Relaxed structures: Fm-3m SrF2(110) on R-3c AlF3(11-20)

3 cells of SrF2(110) on 2 of AlF3(11-20), with [1-1-2] along [2-201]; the film is strained by +1.9% and −4.1% in the plane and +1.2% along its normal. The learned potential PET-MAD placed the film on the substrate, for up to three pairs of terminations. DFT then relaxed up to 6 Å on each side of the interface, with the rest of the substrate held and the rest of the film rigid, and the same atoms of each slab alone.

The interface (32 Al, 150 F and 27 Sr atoms), relaxed in r2SCAN+rVV10:
209
Lattice="0.3954 6.9142 0 -9.9938 0 0 0 0 51.2" pbc="T T F"
F -6.765 2.94 6.533
F -1.768 2.94 6.533
F -8.382 0.502 6.711
F -3.385 0.502 6.711
F -7.168 5.192 7.571
F -2.171 5.192 7.571
Al -7.545 0.018 8.048
Al -2.548 0.018 8.048
Al -7.265 3.441 8.011
Al -2.268 3.441 8.011
F -7.348 1.727 8.654
F -2.352 1.727 8.654
F -8.813 3.756 8.83
F -3.816 3.756 8.83
F -5.569 6.61 8.833
F -0.572 6.61 8.833
F -6.228 3.814 9.39
F -1.231 3.814 9.39
F -8.137 6.534 9.453
F -3.14 6.534 9.453
F -9.879 1.722 9.893
F -4.882 1.722 9.893
Al -5.02 0.002 10.362
Al -0.023 0.002 10.362
Al -9.772 3.446 10.353
Al -4.775 3.446 10.353
F -4.708 5.179 10.826
F 0.289 5.179 10.826
F -6.51 0.338 11.294
F -1.513 0.338 11.294
F -8.286 3.12 11.294
F -3.289 3.12 11.294
F -9.002 0.34 11.823
F -4.005 0.34 11.823
F -5.803 3.111 11.803
F -0.806 3.111 11.803
F -7.199 5.186 12.279
F -2.202 5.186 12.279
Al -7.495 0 12.764
Al -2.498 0 12.764
Al -7.298 3.457 12.764
Al -2.301 3.457 12.764
F -7.396 1.729 13.248
F -2.4 1.729 13.248
F -8.779 3.806 13.72
F -3.782 3.806 13.72
F -5.618 6.565 13.72
F -0.621 6.565 13.72
F -6.281 3.806 14.205
F -1.284 3.806 14.205
F -8.117 6.565 14.205
F -3.12 6.565 14.205
F -4.898 1.729 14.677
F 0.099 1.729 14.677
Al -4.997 0 15.161
Al 0 0 15.161
Al -4.799 3.457 15.161
Al 0.198 3.457 15.161
F -4.7 5.186 15.646
F 0.297 5.186 15.646
F -6.479 0.349 16.118
F -1.482 0.349 16.118
F -8.314 3.108 16.118
F -3.318 3.108 16.118
F -8.977 0.349 16.602
F -3.98 0.349 16.602
F -5.816 3.108 16.602
F -0.819 3.108 16.602
F -7.199 5.186 17.074
F -2.202 5.186 17.074
Al -7.495 0 17.559
Al -2.498 0 17.559
Al -7.298 3.457 17.559
Al -2.301 3.457 17.559
F -7.396 1.729 18.043
F -2.4 1.729 18.043
F -8.779 3.806 18.515
F -3.782 3.806 18.515
F -5.618 6.565 18.515
F -0.621 6.565 18.515
F -6.281 3.806 19
F -1.284 3.806 19
F -8.117 6.565 19
F -3.12 6.565 19
F -4.898 1.729 19.472
F 0.099 1.729 19.472
Al -4.997 0 19.956
Al 0 0 19.956
Al -4.799 3.457 19.956
Al 0.198 3.457 19.956
F -9.647 5.183 20.426
F -4.705 5.188 20.449
F -1.52 0.188 20.921
F -6.497 0.374 20.876
F -8.3 3.127 20.933
F -3.294 3.108 20.874
F -8.969 0.327 21.412
F -4.016 0.394 21.409
F -5.783 3.091 21.407
F -0.837 3.261 21.426
F -7.111 5.186 21.913
F -2.486 5.17 22.123
Al -7.437 0.017 22.354
Al -2.605 0.004 22.402
Al -2.384 3.401 22.391
Al -7.215 3.459 22.378
F -2.187 1.682 22.721
F -7.399 1.742 22.839
F -3.909 3.28 23.294
F -8.718 3.844 23.282
F -0.74 6.435 23.319
F -5.542 6.705 23.27
F -8.109 6.567 23.789
F -6.295 3.729 23.924
F -1.366 3.755 23.891
F -3.531 0.086 23.957
F 0.094 1.7 24.011
Al -9.785 3.434 24.573
Al 0.364 6.876 24.565
F -4.327 5.101 24.781
Al -4.706 6.82 24.947
F -5.266 1.685 24.957
Al -4.762 3.394 24.951
F -9.684 5.157 25.139
F -6.332 6.605 25.586
F -3.205 2.997 25.673
F -0.654 0.5 26.024
F -9.123 2.897 26.021
F -5.4 3.819 26.608
F -4.077 6.686 26.642
Sr -3.027 3.95 27.818
Sr -6.374 6.289 27.882
Sr -9.883 1.692 28.032
F -0.704 3.997 28.043
F -7.41 1.634 28.114
F -8.696 6.316 28.098
F -2.332 1.744 28.173
F -5.674 0.359 29.899
F -4.147 3.018 29.852
F -7.061 5.041 29.909
Sr 0.281 5.142 29.909
F -2.37 5.23 29.87
Sr -3.248 0.665 30.03
Sr -6.563 2.697 30.033
F -0.804 0.55 30.114
F -9.004 2.815 30.098
Sr -3.122 4.049 32.01
F -0.657 4.058 32.023
F -8.761 6.228 32.03
Sr -6.295 6.235 32.025
F -7.387 1.652 32.061
F -2.432 1.721 32.056
Sr 0.09 1.685 32.078
F -5.603 3.903 32.066
F -3.804 6.376 32.069
F -5.802 0.495 34.106
Sr -3.305 0.532 34.106
F -0.809 0.571 34.106
F -9.001 2.8 34.106
Sr -6.505 2.837 34.106
F -4.009 2.876 34.106
F -2.207 5.104 34.106
Sr 0.29 5.142 34.106
F -7.208 5.181 34.106
F -2.404 1.647 36.172
F -7.406 1.724 36.172
Sr 0.092 1.685 36.172
F -5.604 3.952 36.172
Sr -3.108 3.989 36.172
F -0.612 4.028 36.172
F -8.803 6.257 36.172
Sr -6.307 6.294 36.172
F -3.811 6.333 36.172
F -5.802 0.495 38.239
Sr -3.305 0.532 38.238
F -0.809 0.571 38.238
F -9.001 2.8 38.239
Sr -6.505 2.837 38.238
F -4.009 2.876 38.238
F -2.207 5.104 38.239
Sr 0.29 5.142 38.238
F -7.208 5.181 38.238
F -2.405 1.644 40.317
F -7.403 1.729 40.315
Sr 0.091 1.685 40.282
F -5.604 3.949 40.317
Sr -3.108 3.99 40.282
F -0.609 4.034 40.315
F -8.804 6.254 40.317
Sr -6.308 6.295 40.282
F -3.808 6.339 40.315
F -5.802 0.497 42.339
F -0.807 0.568 42.341
F -9.002 2.802 42.339
F -4.007 2.873 42.341
F -2.207 5.107 42.339
F -7.206 5.178 42.341
Sr -3.305 0.532 42.436
Sr -6.505 2.837 42.436
Sr 0.289 5.141 42.436
Sr 0.092 1.685 44.279
Sr -3.107 3.99 44.279
Sr -6.307 6.295 44.279
F -7.473 1.66 44.421
F -2.334 1.713 44.429
F -5.533 4.018 44.429
F -0.679 3.965 44.421
F -8.733 6.323 44.429
F -3.878 6.27 44.421

The strained slab of Fm-3m SrF2(110) alone (54 F and 27 Sr atoms), relaxed in r2SCAN+rVV10:
81
Lattice="0.3954 6.9142 0 -9.9938 0 0 0 0 30.24" pbc="T T F"
F -7.469 1.708 6.868
F -2.329 1.762 6.863
F -0.675 4.012 6.868
F -5.529 4.066 6.863
F -3.874 6.317 6.868
F -8.728 6.371 6.863
Sr 0.097 1.734 7.014
Sr -3.102 4.039 7.014
Sr -6.302 6.343 7.014
Sr -3.301 0.582 8.853
F -0.803 0.618 8.95
Sr -6.5 2.887 8.853
F -4.002 2.922 8.95
F -7.202 5.227 8.95
Sr 0.294 5.191 8.853
F -5.797 0.548 8.951
F -8.996 2.853 8.951
F -2.202 5.158 8.951
F -2.401 1.692 10.977
Sr 0.096 1.733 11.009
F -7.4 1.777 10.979
F -5.6 3.997 10.977
Sr -3.103 4.038 11.009
F -0.605 4.082 10.979
F -8.8 6.301 10.977
Sr -6.303 6.343 11.009
F -3.805 6.386 10.979
F -5.797 0.543 13.054
Sr -3.301 0.58 13.053
F -0.805 0.619 13.053
F -8.997 2.848 13.054
Sr -6.5 2.885 13.053
F -4.005 2.924 13.053
F -7.204 5.229 13.053
F -2.202 5.153 13.054
Sr 0.294 5.19 13.053
F -2.4 1.696 15.12
Sr 0.096 1.733 15.12
F -7.402 1.772 15.12
F -5.6 4 15.12
Sr -3.103 4.037 15.12
F -0.607 4.077 15.12
F -8.799 6.305 15.12
Sr -6.303 6.342 15.12
F -3.807 6.381 15.12
F -5.797 0.543 17.186
Sr -3.301 0.58 17.186
F -0.805 0.619 17.186
F -8.997 2.848 17.186
Sr -6.5 2.885 17.186
F -4.005 2.924 17.186
F -7.204 5.229 17.186
F -2.202 5.153 17.186
Sr 0.294 5.19 17.186
Sr 0.095 1.734 19.23
Sr -3.104 4.038 19.23
Sr -6.304 6.343 19.23
F -2.401 1.692 19.264
F -7.399 1.778 19.263
F -5.6 3.997 19.264
F -0.605 4.082 19.263
F -8.8 6.302 19.264
F -3.804 6.387 19.263
F -5.798 0.545 21.287
F -0.803 0.616 21.289
F -8.998 2.85 21.287
F -4.003 2.921 21.289
F -7.202 5.226 21.289
F -2.203 5.155 21.287
Sr -3.301 0.58 21.383
Sr -6.501 2.885 21.383
Sr 0.294 5.19 21.383
Sr 0.097 1.733 23.227
Sr -3.103 4.038 23.227
Sr -6.302 6.343 23.227
F -7.469 1.708 23.369
F -2.329 1.762 23.377
F -0.675 4.013 23.369
F -5.529 4.066 23.377
F -3.874 6.318 23.369
F -8.728 6.371 23.377
